Relaxed crystal structures

TiFeZn2 (F-43m), relaxed in r2SCAN:
{"group": "F-43m", "cell": {"a": 6.055}, "sites": [["Ti", "4a", 0, 0, 0], ["Zn", "4b", 0.5, 0.5, 0.5], ["Fe", "4c", 0.25, 0.25, 0.25], ["Zn", "4d", 0.75, 0.75, 0.75]]}

Ti2FeZn3 (P63/mmc), relaxed in r2SCAN:
{"group": "P6_3/mmc", "cell": {"a": 4.911, "c": 8.305}, "sites": [["Ti", "4f", "1/3", "2/3", 0.0545], ["Fe", "2a", 0, 0, 0], ["Zn", "6h", 0.8319, 0.6638, 0.25]]}

TiVZn4 (F-43m), relaxed in r2SCAN:
{"group": "F-43m", "cell": {"a": 7.023}, "sites": [["Ti", "4a", 0, 0, 0], ["V", "4c", 0.25, 0.25, 0.25], ["Zn", "16e", 0.6251, 0.6251, 0.6251]]}

Ti4Fe3Zn5 (P-6m2), relaxed in r2SCAN:
{"group": "P-6m2", "cell": {"a": 4.901, "c": 8.171}, "sites": [["Ti", "2h", "1/3", "2/3", 0.1792], ["Ti", "2i", "2/3", "1/3", 0.2914], ["Fe", "3j", 0.8302, 0.1698, 0], ["Zn", "2g", 0, 0, 0.2498], ["Zn", "3k", 0.1705, 0.8295, 0.5]]}

Ti4Fe3Zn5 (P-6m2), relaxed in PBEsol:
{"group": "P-6m2", "cell": {"a": 4.838, "c": 8.017}, "sites": [["Ti", "2h", "1/3", "2/3", 0.1712], ["Ti", "2i", "2/3", "1/3", 0.2827], ["Fe", "3j", 0.8298, 0.1702, 0], ["Zn", "2g", 0, 0, 0.2477], ["Zn", "3k", 0.1708, 0.8292, 0.5]]}

TiFeZn (P3m1), relaxed in r2SCAN:
{"group": "P3m1", "cell": {"a": 4.896, "c": 8.115}, "sites": [["Ti", "1b", "1/3", "2/3", 0.182], ["Ti", "1b", "1/3", "2/3", 0.824], ["Ti", "1c", "2/3", "1/3", 0.3007], ["Ti", "1c", "2/3", "1/3", 0.7176], ["Fe", "3d", 0.8318, 0.1682, 0.006], ["Fe", "1a", 0, 0, 0.2472], ["Zn", "1a", 0, 0, 0.7543], ["Zn", "3d", 0.1698, 0.8302, 0.5014]]}

Ti6Fe7Zn5 (R-3m), relaxed in r2SCAN:
{"group": "R-3m", "cell": {"a": 4.881, "c": 36.313}, "sites": [["Ti", "6c", 0, 0, 0.3201], ["Ti", "6c", 0, 0, 0.2391], ["Ti", "6c", 0, 0, 0.4528], ["Fe", "18h", 0.1692, 0.8308, 0.054], ["Fe", "3a", 0, 0, 0], ["Zn", "6c", 0, 0, 0.11], ["Zn", "9d", 0.5, 0, 0.5]]}

Ti6Fe7Zn5 (P-3m1), relaxed in r2SCAN:
{"group": "P-3m1", "cell": {"a": 4.881, "c": 12.104}, "sites": [["Ti", "2d", "2/3", "1/3", 0.0405], ["Ti", "2d", "2/3", "1/3", 0.2831], ["Ti", "2c", 0, 0, 0.3603], ["Fe", "6i", 0.1667, 0.8333, 0.1613], ["Fe", "1a", 0, 0, 0], ["Zn", "2d", "1/3", "2/3", 0.3297], ["Zn", "3f", 0.5, 0, 0.5]]}

Ti6Fe7Zn5 (P-3m1), no spin, relaxed in r2SCAN:
{"group": "P-3m1", "cell": {"a": 4.789, "c": 11.798}, "sites": [["Ti", "2d", "2/3", "1/3", 0.0324], ["Ti", "2d", "2/3", "1/3", 0.2691], ["Ti", "2c", 0, 0, 0.3466], ["Fe", "6i", 0.1685, 0.8315, 0.1577], ["Fe", "1a", 0, 0, 0], ["Zn", "2d", "1/3", "2/3", 0.3275], ["Zn", "3f", 0.5, 0, 0.5]]}

Ti6Fe7Zn5 (R-3m), no spin, relaxed in r2SCAN:
{"group": "R-3m", "cell": {"a": 4.785, "c": 35.353}, "sites": [["Ti", "6c", 0, 0, 0.3215], ["Ti", "6c", 0, 0, 0.2438], ["Ti", "6c", 0, 0, 0.4519], ["Fe", "18h", 0.1727, 0.8273, 0.0524], ["Fe", "3a", 0, 0, 0], ["Zn", "6c", 0, 0, 0.1079], ["Zn", "9d", 0.5, 0, 0.5]]}

Ti6Fe7Zn5 (P63/mmc), relaxed in r2SCAN:
{"group": "P6_3/mmc", "cell": {"a": 4.883, "c": 24.194}, "sites": [["Ti", "4f", "2/3", "1/3", 0.0195], ["Ti", "4f", "2/3", "1/3", 0.141], ["Ti", "4f", "1/3", "2/3", 0.1789], ["Fe", "12k", 0.1688, 0.3376, 0.0812], ["Fe", "2a", 0, 0, 0], ["Zn", "4e", 0, 0, 0.1658], ["Zn", "6h", 0.8293, 0.6586, 0.25]]}

Ti6Fe7Zn5 (P-3m1), relaxed in r2SCAN:
{"group": "P-3m1", "cell": {"a": 4.883, "c": 24.135}, "sites": [["Ti", "2d", "2/3", "1/3", 0.0202], ["Ti", "2d", "2/3", "1/3", 0.1434], ["Ti", "2d", "1/3", "2/3", 0.1834], ["Ti", "2d", "1/3", "2/3", 0.3044], ["Ti", "2d", "2/3", "1/3", 0.3439], ["Ti", "2d", "2/3", "1/3", 0.4794], ["Fe", "6i", 0.1698, 0.8302, 0.0831], ["Fe", "2c", 0, 0, 0.1641], ["Fe", "6i", 0.8307, 0.1693, 0.2452], ["Zn", "1a", 0, 0, 0], ["Zn", "2c", 0, 0, 0.33], ["Zn", "6i", 0.1705, 0.8295, 0.4145], ["Zn", "1b", 0, 0, 0.5]]}
